Relaxed crystal structures

ZrNiSiAs (P4/nmm), relaxed in r2SCAN:
{"group": "P4/nmm", "origin": 2, "cell": {"a": 3.655, "c": 9.339}, "sites": [["Zr", "2c", 0.25, 0.25, 0.269], ["Ni", "2a", 0.75, 0.25, 0], ["Si", "2b", 0.75, 0.25, 0.5], ["As", "2c", 0.25, 0.25, 0.8363]]}

ThNiAs2 (P4/nmm), relaxed in r2SCAN:
{"group": "P4/nmm", "origin": 2, "cell": {"a": 4.023, "c": 9.65}, "sites": [["Th", "2c", 0.25, 0.25, 0.2531], ["Ni", "2a", 0.75, 0.25, 0], ["As", "2b", 0.75, 0.25, 0.5], ["As", "2c", 0.25, 0.25, 0.8613]]}

ThCuAs2 (P4/nmm), relaxed in r2SCAN:
{"group": "P4/nmm", "origin": 2, "cell": {"a": 4.063, "c": 9.793}, "sites": [["Th", "2c", 0.25, 0.25, 0.2698], ["Cu", "2a", 0.75, 0.25, 0], ["As", "2b", 0.75, 0.25, 0.5], ["As", "2c", 0.25, 0.25, 0.8475]]}

YZnAs2 (P4/nmm), relaxed in r2SCAN:
{"group": "P4/nmm", "origin": 2, "cell": {"a": 3.985, "c": 10.104}, "sites": [["Y", "2c", 0.25, 0.25, 0.2885], ["Zn", "2a", 0.75, 0.25, 0], ["As", "2b", 0.75, 0.25, 0.5], ["As", "2c", 0.25, 0.25, 0.8345]]}

CeCuAs2 (P4/nmm), relaxed in r2SCAN:
{"group": "P4/nmm", "origin": 2, "cell": {"a": 3.996, "c": 9.961}, "sites": [["Ce", "2c", 0.25, 0.25, 0.2628], ["Cu", "2a", 0.75, 0.25, 0], ["As", "2b", 0.75, 0.25, 0.5], ["As", "2c", 0.25, 0.25, 0.8499]]}
